Relaxed structures from a DFT study of Al(CH3CH(CH2)CH3)2(CH2CHCH2) adsorbed on Al/Ir-terminated IrAl(110)

They can include metastable forms and reference structures, such as a clean host or a free molecule. Learned potentials proposed many of the starting structures, and made any amorphous part.

A slab (Al57C11H23Ir56), relaxed in rev-vdW-DF2 with the first 56 atoms held:
147
Lattice="14.7277 0 0 -4.9092 12.1497 0 0 0 25" pbc="T T F"
Al 3.682 0 6
Al 11.046 0 6
Ir 1.227 0.868 6
Ir 8.591 0.868 6
Al 6.137 1.736 6
Al 13.5 1.736 6
Ir 3.682 2.603 6
Ir 11.046 2.603 6
Al 1.227 3.471 6
Al 8.591 3.471 6
Ir -1.227 4.339 6
Ir 6.137 4.339 6
Al 3.682 5.207 6
Al 11.046 5.207 6
Ir 1.227 6.075 6
Ir 8.591 6.075 6
Al -1.227 6.943 6
Al 6.137 6.943 6
Ir 3.682 7.811 6
Ir 11.046 7.811 6
Al 1.227 8.678 6
Al 8.591 8.678 6
Ir -1.227 9.546 6
Ir 6.137 9.546 6
Al -3.682 10.414 6
Al 3.682 10.414 6
Ir 1.227 11.282 6
Ir 8.591 11.282 6
Al 0 0 8.126
Al 7.364 0 8.126
Ir 4.909 0.868 8.126
Ir 12.273 0.868 8.126
Al 2.455 1.736 8.126
Al 9.819 1.736 8.126
Ir 0 2.603 8.126
Ir 7.364 2.603 8.126
Al 4.909 3.471 8.126
Al 12.273 3.471 8.126
Ir 2.455 4.339 8.126
Ir 9.819 4.339 8.126
Al 0 5.207 8.126
Al 7.364 5.207 8.126
Ir -2.455 6.075 8.126
Ir 4.909 6.075 8.126
Al 2.455 6.943 8.126
Al 9.819 6.943 8.126
Ir 0 7.811 8.126
Ir 7.364 7.811 8.126
Al -2.455 8.678 8.126
Al 4.909 8.678 8.126
Ir 2.455 9.546 8.126
Ir 9.819 9.546 8.126
Al 0 10.414 8.126
Al 7.364 10.414 8.126
Ir -2.455 11.282 8.126
Ir 4.909 11.282 8.126
Ir 1.245 0.837 10.201
Ir 8.588 0.865 10.195
Ir 3.711 2.576 10.22
Ir 11.05 2.593 10.187
Al 8.593 3.469 10.248
Ir -1.234 4.346 10.197
Ir 6.14 4.336 10.197
Ir 1.227 6.076 10.193
Ir 8.583 6.082 10.195
Ir 3.687 7.807 10.195
Ir 11.042 7.817 10.207
Ir 6.143 9.539 10.196
Ir -1.251 9.571 10.202
Ir 1.2 11.317 10.22
Ir 8.608 11.265 10.206
Al 3.684 0.006 10.308
Al 6.146 1.736 10.302
Al 13.506 1.73 10.255
Al 1.226 3.474 10.268
Al 3.684 5.21 10.264
Al 11.044 5.2 10.267
Al -1.227 6.948 10.263
Al 6.132 6.94 10.263
Al 1.231 8.676 10.264
Al 8.585 8.676 10.296
Al -3.686 10.409 10.291
Al 3.683 10.41 10.258
Al 6.139 12.146 10.265
Ir 12.288 0.872 12.264
Ir -0.026 2.597 12.267
Ir 7.406 2.626 12.277
Ir 9.802 4.307 12.258
Ir 2.47 4.352 12.267
Ir -2.443 6.064 12.284
Ir 4.922 6.086 12.276
Ir -0.006 7.803 12.268
Ir 7.359 7.809 12.337
Ir 2.48 9.545 12.267
Ir 4.909 11.27 12.267
Al 2.396 1.792 12.395
Al 9.817 6.876 12.438
Ir 9.806 9.506 12.352
Al 0.052 10.352 12.398
Ir -2.423 11.322 12.406
Al 7.392 0.005 12.465
Ir 4.901 0.851 12.465
Al 9.843 1.716 12.518
Al 4.93 3.492 12.454
Al 12.257 3.467 12.51
Al 0.018 5.193 12.506
Al 7.369 5.224 12.535
Al 2.457 6.954 12.506
Al -2.453 8.696 12.468
Al 4.92 8.676 12.538
Al 7.35 10.424 12.462
Al 9.822 12.13 12.498
H 11.687 6.581 14.461
Al 8.772 8.418 14.502
C -1.916 11.572 14.509
C -0.523 12.09 14.516
C 4.695 1.329 14.616
H 7.542 11.322 14.781
H 0.257 11.379 14.82
H 3.88 2.013 14.88
H 2.291 0.138 14.961
H 5.665 1.622 15.021
H 9.348 5.837 14.963
H -1.998 10.609 15.026
C 9.725 6.804 15.349
H -3.189 8.88 15.444
H 9.975 11.202 15.357
C 11.244 6.722 15.501
H 11.299 4.572 15.838
C 7.85 11.038 15.816
H 14.14 0.585 15.898
C 7.893 9.512 15.929
H 6.862 9.108 15.978
C 9.234 11.643 16.046
C -2.889 8.011 16.057
H -1.788 7.973 16.087
H -1.938 5.42 16.334
C 11.691 5.494 16.295
H 9.282 6.896 16.364
H 5.799 11.283 16.518
H 11.69 0.618 16.619
C 6.805 11.672 16.739
H 8.372 9.231 16.887
H -3.253 8.196 17.082
H 9.578 11.438 17.075
H 11.313 5.545 17.33
H 7.032 11.448 17.794

A slab (Al57C11H23Ir56), relaxed in rev-vdW-DF2 with the first 56 atoms held:
147
Lattice="14.7277 0 0 -4.9092 12.1497 0 0 0 25" pbc="T T F"
Al 3.682 0 6
Al 11.046 0 6
Ir 1.227 0.868 6
Ir 8.591 0.868 6
Al 6.137 1.736 6
Al 13.5 1.736 6
Ir 3.682 2.603 6
Ir 11.046 2.603 6
Al 1.227 3.471 6
Al 8.591 3.471 6
Ir -1.227 4.339 6
Ir 6.137 4.339 6
Al 3.682 5.207 6
Al 11.046 5.207 6
Ir 1.227 6.075 6
Ir 8.591 6.075 6
Al -1.227 6.943 6
Al 6.137 6.943 6
Ir 3.682 7.811 6
Ir 11.046 7.811 6
Al 1.227 8.678 6
Al 8.591 8.678 6
Ir -1.227 9.546 6
Ir 6.137 9.546 6
Al -3.682 10.414 6
Al 3.682 10.414 6
Ir 1.227 11.282 6
Ir 8.591 11.282 6
Al 0 0 8.126
Al 7.364 0 8.126
Ir 4.909 0.868 8.126
Ir 12.273 0.868 8.126
Al 2.455 1.736 8.126
Al 9.819 1.736 8.126
Ir 0 2.603 8.126
Ir 7.364 2.603 8.126
Al 4.909 3.471 8.126
Al 12.273 3.471 8.126
Ir 2.455 4.339 8.126
Ir 9.819 4.339 8.126
Al 0 5.207 8.126
Al 7.364 5.207 8.126
Ir -2.455 6.075 8.126
Ir 4.909 6.075 8.126
Al 2.455 6.943 8.126
Al 9.819 6.943 8.126
Ir 0 7.811 8.126
Ir 7.364 7.811 8.126
Al -2.455 8.678 8.126
Al 4.909 8.678 8.126
Ir 2.455 9.546 8.126
Ir 9.819 9.546 8.126
Al 0 10.414 8.126
Al 7.364 10.414 8.126
Ir -2.455 11.282 8.126
Ir 4.909 11.282 8.126
Ir 1.245 0.839 10.213
Ir 8.594 0.866 10.194
Ir 3.688 2.6 10.189
Ir 11.043 2.599 10.191
Ir 6.133 4.342 10.194
Ir -1.24 4.357 10.2
Ir 1.219 6.086 10.19
Ir 8.587 6.072 10.195
Ir 3.674 7.824 10.203
Ir 11.057 7.801 10.214
Ir 6.141 9.545 10.193
Ir -1.251 9.572 10.233
Ir 1.239 11.279 10.204
Ir 8.592 11.276 10.189
Al 3.687 0.003 10.29
Al 6.147 1.745 10.261
Al 13.501 1.738 10.261
Al 1.225 3.474 10.257
Al 8.584 3.467 10.26
Al 3.679 5.21 10.263
Al 11.036 5.206 10.273
Al 6.133 6.942 10.268
Al -1.237 6.953 10.285
Al 1.227 8.684 10.262
Al 8.587 8.667 10.255
Al -3.68 10.4 10.297
Al 3.691 10.418 10.274
Al 6.14 12.147 10.261
Ir 4.952 0.895 12.27
Ir 12.265 0.859 12.272
Ir -0.005 2.619 12.259
Ir 7.369 2.615 12.28
Ir 2.464 4.338 12.267
Ir 9.792 4.313 12.266
Ir 4.9 6.082 12.271
Ir 12.251 6.079 12.315
Ir -0.002 7.81 12.318
Ir 7.361 7.803 12.276
Ir 2.461 9.539 12.3
Ir 9.788 9.505 12.264
Ir 4.929 11.291 12.271
Al 14.692 0.011 12.414
Al 2.467 1.773 12.415
Al 12.258 3.446 12.444
Al 0.009 10.414 12.4
Ir -2.473 11.295 12.412
Al 7.395 0.021 12.496
Al 9.811 1.729 12.529
Al 4.927 3.491 12.522
Al 0.03 5.219 12.463
Al 7.349 5.208 12.523
Al 2.434 6.92 12.485
Al 9.792 6.917 12.482
Al 4.93 8.68 12.476
Al 7.36 10.404 12.514
Al -2.426 8.676 12.756
H 12.358 5.751 14.279
H 2.331 9.358 14.343
C -2.08 10.796 14.531
C -3.063 11.838 14.481
H 2.142 0.692 14.804
Al -0.547 8.097 14.786
H -1.08 11.142 14.812
H -4.086 11.579 14.784
H -3.459 9.173 14.855
C -2.372 9.373 14.908
H -1.204 3.747 15.245
H 11.742 3.594 15.345
H 2.297 7.045 15.343
C -2.256 5.655 15.453
H 3.896 7.809 15.541
C 2.225 9.229 15.495
H 10.299 5.614 15.596
C 12.615 4.16 15.714
H 4.083 10.354 15.744
H 10.998 7.241 15.798
C 2.836 7.874 15.834
C 0.739 9.285 15.813
H 0.412 10.34 15.776
H 2.608 11.353 15.798
H -0.141 5.827 15.873
C -1.042 6.47 15.859
C 11.151 6.175 16.012
H -2.123 9.197 15.977
C 3.035 10.379 16.086
H 12.694 3.985 16.8
H -1.174 6.825 16.901
H 2.773 7.699 16.922
H 0.602 8.97 16.869
H 11.139 6.046 17.108
H 3.029 10.323 17.188

A slab (Al57C11H23Ir56), relaxed in rev-vdW-DF2 with the first 56 atoms held:
147
Lattice="14.7277 0 0 -4.9092 12.1497 0 0 0 25" pbc="T T F"
Al 3.682 0 6
Al 11.046 0 6
Ir 1.227 0.868 6
Ir 8.591 0.868 6
Al 6.137 1.736 6
Al 13.5 1.736 6
Ir 3.682 2.603 6
Ir 11.046 2.603 6
Al 1.227 3.471 6
Al 8.591 3.471 6
Ir -1.227 4.339 6
Ir 6.137 4.339 6
Al 3.682 5.207 6
Al 11.046 5.207 6
Ir 1.227 6.075 6
Ir 8.591 6.075 6
Al -1.227 6.943 6
Al 6.137 6.943 6
Ir 3.682 7.811 6
Ir 11.046 7.811 6
Al 1.227 8.678 6
Al 8.591 8.678 6
Ir -1.227 9.546 6
Ir 6.137 9.546 6
Al -3.682 10.414 6
Al 3.682 10.414 6
Ir 1.227 11.282 6
Ir 8.591 11.282 6
Al 0 0 8.126
Al 7.364 0 8.126
Ir 4.909 0.868 8.126
Ir 12.273 0.868 8.126
Al 2.455 1.736 8.126
Al 9.819 1.736 8.126
Ir 0 2.603 8.126
Ir 7.364 2.603 8.126
Al 4.909 3.471 8.126
Al 12.273 3.471 8.126
Ir 2.455 4.339 8.126
Ir 9.819 4.339 8.126
Al 0 5.207 8.126
Al 7.364 5.207 8.126
Ir -2.455 6.075 8.126
Ir 4.909 6.075 8.126
Al 2.455 6.943 8.126
Al 9.819 6.943 8.126
Ir 0 7.811 8.126
Ir 7.364 7.811 8.126
Al -2.455 8.678 8.126
Al 4.909 8.678 8.126
Ir 2.455 9.546 8.126
Ir 9.819 9.546 8.126
Al 0 10.414 8.126
Al 7.364 10.414 8.126
Ir -2.455 11.282 8.126
Ir 4.909 11.282 8.126
Ir 1.245 0.839 10.213
Ir 8.594 0.866 10.194
Ir 3.688 2.6 10.189
Ir 11.043 2.599 10.191
Ir 6.133 4.342 10.194
Ir -1.24 4.357 10.2
Ir 1.219 6.086 10.19
Ir 8.587 6.071 10.195
Ir 3.674 7.824 10.203
Ir 11.058 7.801 10.214
Ir 6.141 9.545 10.193
Ir -1.251 9.572 10.233
Ir 1.239 11.28 10.204
Ir 8.593 11.276 10.189
Al 3.687 0.003 10.291
Al 6.147 1.745 10.261
Al 13.501 1.738 10.261
Al 1.226 3.474 10.257
Al 8.584 3.467 10.26
Al 3.679 5.21 10.263
Al 11.037 5.206 10.274
Al 6.133 6.942 10.268
Al -1.236 6.953 10.285
Al 1.228 8.684 10.262
Al 8.587 8.666 10.255
Al -3.68 10.399 10.297
Al 3.691 10.418 10.274
Al 6.14 12.147 10.26
Ir 4.951 0.894 12.271
Ir 12.265 0.859 12.272
Ir -0.004 2.618 12.258
Ir 7.369 2.615 12.28
Ir 2.465 4.338 12.267
Ir 9.793 4.313 12.266
Ir 4.9 6.082 12.271
Ir 12.253 6.079 12.315
Ir 0 7.811 12.318
Ir 7.361 7.803 12.277
Ir 2.461 9.54 12.299
Ir 9.788 9.504 12.263
Ir 4.93 11.291 12.271
Al 14.692 0.011 12.414
Al 2.467 1.772 12.415
Al 12.258 3.445 12.444
Al 0.008 10.414 12.4
Ir -2.476 11.293 12.412
Al 7.395 0.022 12.494
Al 9.812 1.729 12.529
Al 4.927 3.491 12.523
Al 0.032 5.219 12.461
Al 7.349 5.208 12.523
Al 2.435 6.921 12.486
Al 9.793 6.917 12.483
Al 4.93 8.68 12.476
Al 7.36 10.404 12.514
Al -2.424 8.675 12.757
H 12.379 5.747 14.281
H 2.328 9.384 14.336
C -2.089 10.794 14.533
C -3.078 11.83 14.48
H 2.12 0.686 14.806
Al -0.539 8.102 14.784
H -1.091 11.145 14.816
H -4.1 11.564 14.78
H -3.458 9.163 14.856
C -2.372 9.369 14.909
H -1.163 3.748 15.233
H 11.786 3.581 15.348
H 2.334 7.082 15.362
C -2.227 5.648 15.454
H 3.919 7.876 15.546
C 2.225 9.265 15.491
H 10.329 5.593 15.607
C 12.658 4.154 15.71
H 4.064 10.426 15.722
H 11.019 7.223 15.815
C 2.86 7.926 15.843
C 0.738 9.302 15.811
H 0.399 10.353 15.778
H 2.572 11.399 15.773
H -0.112 5.835 15.865
C -1.018 6.471 15.857
C 11.18 6.156 16.023
H -2.121 9.192 15.977
C 3.017 10.436 16.069
H 12.747 3.977 16.795
H -1.148 6.823 16.9
H 2.803 7.761 16.932
H 0.607 8.982 16.866
H 11.173 6.022 17.118
H 3.015 10.389 17.17

A slab (Al57C11H23Ir56), relaxed in rev-vdW-DF2 with the first 56 atoms held:
147
Lattice="14.7277 0 0 -4.9092 12.1497 0 0 0 25" pbc="T T F"
Al 3.682 0 6
Al 11.046 0 6
Ir 1.227 0.868 6
Ir 8.591 0.868 6
Al 6.137 1.736 6
Al 13.5 1.736 6
Ir 3.682 2.603 6
Ir 11.046 2.603 6
Al 1.227 3.471 6
Al 8.591 3.471 6
Ir -1.227 4.339 6
Ir 6.137 4.339 6
Al 3.682 5.207 6
Al 11.046 5.207 6
Ir 1.227 6.075 6
Ir 8.591 6.075 6
Al -1.227 6.943 6
Al 6.137 6.943 6
Ir 3.682 7.811 6
Ir 11.046 7.811 6
Al 1.227 8.678 6
Al 8.591 8.678 6
Ir -1.227 9.546 6
Ir 6.137 9.546 6
Al -3.682 10.414 6
Al 3.682 10.414 6
Ir 1.227 11.282 6
Ir 8.591 11.282 6
Al 0 0 8.126
Al 7.364 0 8.126
Ir 4.909 0.868 8.126
Ir 12.273 0.868 8.126
Al 2.455 1.736 8.126
Al 9.819 1.736 8.126
Ir 0 2.603 8.126
Ir 7.364 2.603 8.126
Al 4.909 3.471 8.126
Al 12.273 3.471 8.126
Ir 2.455 4.339 8.126
Ir 9.819 4.339 8.126
Al 0 5.207 8.126
Al 7.364 5.207 8.126
Ir -2.455 6.075 8.126
Ir 4.909 6.075 8.126
Al 2.455 6.943 8.126
Al 9.819 6.943 8.126
Ir 0 7.811 8.126
Ir 7.364 7.811 8.126
Al -2.455 8.678 8.126
Al 4.909 8.678 8.126
Ir 2.455 9.546 8.126
Ir 9.819 9.546 8.126
Al 0 10.414 8.126
Al 7.364 10.414 8.126
Ir -2.455 11.282 8.126
Ir 4.909 11.282 8.126
Ir 1.245 0.839 10.214
Ir 8.593 0.867 10.195
Ir 3.687 2.598 10.191
Ir 11.046 2.6 10.195
Ir -1.232 4.347 10.194
Ir 6.133 4.34 10.196
Ir 1.221 6.082 10.187
Ir 8.587 6.071 10.195
Ir 3.676 7.823 10.203
Ir 11.05 7.814 10.206
Ir 6.14 9.548 10.193
Ir -1.252 9.572 10.232
Ir 1.238 11.28 10.206
Ir 8.593 11.277 10.19
Al 3.685 0 10.294
Al 11.049 0.001 10.262
Al 6.146 1.743 10.261
Al 13.501 1.74 10.264
Al 1.224 3.472 10.257
Al 8.589 3.469 10.266
Al 3.678 5.208 10.265
Al 11.037 5.206 10.263
Al -1.241 6.948 10.269
Al 6.134 6.942 10.266
Al 1.233 8.687 10.254
Al 8.585 8.667 10.255
Al -3.68 10.4 10.297
Al 3.69 10.418 10.277
Ir 4.949 0.891 12.274
Ir 12.268 0.865 12.274
Ir -0.001 2.613 12.263
Ir 7.369 2.613 12.278
Ir 2.454 4.334 12.267
Ir 9.811 4.324 12.272
Ir 4.904 6.082 12.27
Ir 12.248 6.069 12.266
Ir 0.002 7.806 12.291
Ir 7.361 7.801 12.275
Ir 2.459 9.536 12.299
Ir 9.785 9.503 12.261
Ir 4.929 11.294 12.273
Al 14.693 0.01 12.418
Al 2.467 1.762 12.422
Al 0.004 10.407 12.404
Ir -2.483 11.28 12.416
Al 7.394 0.016 12.498
Al 9.818 1.739 12.526
Al 4.921 3.491 12.516
Al 12.268 3.462 12.501
Al 0.009 5.214 12.48
Al 7.359 5.207 12.52
Al 2.433 6.915 12.477
Al 9.8 6.915 12.498
Al 4.93 8.682 12.478
Al 7.36 10.405 12.512
Al -2.422 8.649 12.778
H 2.306 9.303 14.365
C -2.107 10.71 14.537
C -3.078 11.762 14.5
H 2.137 0.607 14.842
Al -0.53 7.958 14.763
H -1.103 11.039 14.824
H -4.105 11.508 14.79
H -3.492 9.082 14.897
C -2.403 9.277 14.872
H -0.305 5.464 15.155
H -2.005 5.907 15.197
H 2.31 6.962 15.323
H 3.895 7.752 15.526
C 2.199 9.143 15.51
C -1.008 6.204 15.598
C 2.835 7.795 15.824
C 0.71 9.157 15.829
H 0.355 10.204 15.816
H 4.031 10.299 15.802
H -2.077 9.05 15.908
H 2.536 11.267 15.866
C 2.981 10.296 16.136
H 2.781 7.6 16.909
H 0.582 8.815 16.877
H -0.533 3.874 17.003
C -0.994 6.007 17.122
H 12.461 4.241 17.153
H 2.968 10.214 17.235
H 11.714 6.764 17.423
C -1.26 4.542 17.49
H 0.018 6.267 17.492
H -1.747 7.986 17.702
C -1.999 6.921 17.827
H -1.203 4.377 18.578
H -2.035 6.72 18.909

A slab (Al57C11H23Ir56), relaxed in rev-vdW-DF2 with the first 56 atoms held:
147
Lattice="14.7277 0 0 -4.9092 12.1497 0 0 0 25" pbc="T T F"
Al 3.682 0 6
Al 11.046 0 6
Ir 1.227 0.868 6
Ir 8.591 0.868 6
Al 6.137 1.736 6
Al 13.5 1.736 6
Ir 3.682 2.603 6
Ir 11.046 2.603 6
Al 1.227 3.471 6
Al 8.591 3.471 6
Ir -1.227 4.339 6
Ir 6.137 4.339 6
Al 3.682 5.207 6
Al 11.046 5.207 6
Ir 1.227 6.075 6
Ir 8.591 6.075 6
Al -1.227 6.943 6
Al 6.137 6.943 6
Ir 3.682 7.811 6
Ir 11.046 7.811 6
Al 1.227 8.678 6
Al 8.591 8.678 6
Ir -1.227 9.546 6
Ir 6.137 9.546 6
Al -3.682 10.414 6
Al 3.682 10.414 6
Ir 1.227 11.282 6
Ir 8.591 11.282 6
Al 0 0 8.126
Al 7.364 0 8.126
Ir 4.909 0.868 8.126
Ir 12.273 0.868 8.126
Al 2.455 1.736 8.126
Al 9.819 1.736 8.126
Ir 0 2.603 8.126
Ir 7.364 2.603 8.126
Al 4.909 3.471 8.126
Al 12.273 3.471 8.126
Ir 2.455 4.339 8.126
Ir 9.819 4.339 8.126
Al 0 5.207 8.126
Al 7.364 5.207 8.126
Ir -2.455 6.075 8.126
Ir 4.909 6.075 8.126
Al 2.455 6.943 8.126
Al 9.819 6.943 8.126
Ir 0 7.811 8.126
Ir 7.364 7.811 8.126
Al -2.455 8.678 8.126
Al 4.909 8.678 8.126
Ir 2.455 9.546 8.126
Ir 9.819 9.546 8.126
Al 0 10.414 8.126
Al 7.364 10.414 8.126
Ir -2.455 11.282 8.126
Ir 4.909 11.282 8.126
Al 11.062 0.013 10.238
Ir 1.227 0.867 10.193
Ir 8.572 0.891 10.225
Ir 3.679 2.605 10.192
Ir 11.046 2.609 10.195
Ir -1.227 4.338 10.192
Ir 6.163 4.302 10.226
Ir 1.222 6.08 10.202
Ir 8.595 6.073 10.191
Ir 3.658 7.848 10.214
Ir 11.044 7.815 10.193
Ir -1.22 9.535 10.202
Ir 6.126 9.559 10.195
Ir 1.249 11.253 10.209
Ir 8.59 11.283 10.196
Al 6.133 1.733 10.293
Al 13.503 1.737 10.265
Al 1.225 3.468 10.266
Al 8.594 3.471 10.305
Al 3.687 5.21 10.266
Al 11.051 5.214 10.257
Al -1.239 6.934 10.273
Al 6.135 6.945 10.256
Al 1.23 8.681 10.295
Al 8.585 8.68 10.267
Al -3.686 10.413 10.265
Al 3.675 10.41 10.304
Al -1.238 12.144 10.252
Ir 4.856 0.852 12.261
Ir 12.277 0.862 12.265
Ir -0.004 2.597 12.272
Ir 2.442 4.332 12.277
Ir 9.862 4.369 12.277
Ir 4.925 6.08 12.26
Ir 12.254 6.066 12.281
Ir -0.013 7.791 12.286
Ir 7.366 7.809 12.272
Ir 9.809 9.553 12.273
Ir -2.469 11.274 12.272
Ir 4.934 11.292 12.297
Al 9.845 1.735 12.433
Al 4.882 3.481 12.438
Al 7.384 5.231 12.437
Al 2.485 6.904 12.428
Al -0.039 10.43 12.444
Al 2.414 12.141 12.402
Al 2.425 1.726 12.52
Ir 7.371 2.58 12.452
Al 12.291 3.472 12.523
Al -0.025 5.18 12.498
Al 9.822 6.961 12.529
Al -2.484 8.67 12.491
Al 4.932 8.678 12.453
Ir 2.393 9.527 12.498
Al 7.365 10.406 12.522
Al 9.818 12.148 12.512
H 0.31 8.049 14.31
Al 4.004 11.226 14.549
C 7.91 1.962 14.563
C 6.958 3.035 14.564
C 2.208 9.123 14.653
H 8.939 2.288 14.784
H 5.944 2.797 14.903
H 7.298 4.027 14.879
H 6.53 0.346 14.959
H 3.038 8.467 14.954
C 7.605 0.574 15.084
H -0.212 10.414 15.111
H 6.989 10.698 15.125
C 0.885 8.514 15.184
H 2.336 10.053 15.258
H 10.985 0.791 15.623
H 1.748 6.569 15.67
H 5.047 9.263 15.832
C -0.035 9.563 15.794
H -1.019 9.139 16.049
C 5.051 10.357 16.002
C 1.149 7.361 16.149
C 6.501 10.85 16.113
H 7.783 0.592 16.182
C 11.471 0.197 16.418
H 12.51 0.554 16.493
H 0.207 6.911 16.499
H 0.414 9.97 16.716
H 7.298 8.971 16.881
H 1.707 7.721 17.03
H 4.532 10.519 16.968
C 7.307 10.042 17.134
H 8.356 10.375 17.168
H 10.963 0.422 17.371
H 6.88 10.156 18.144
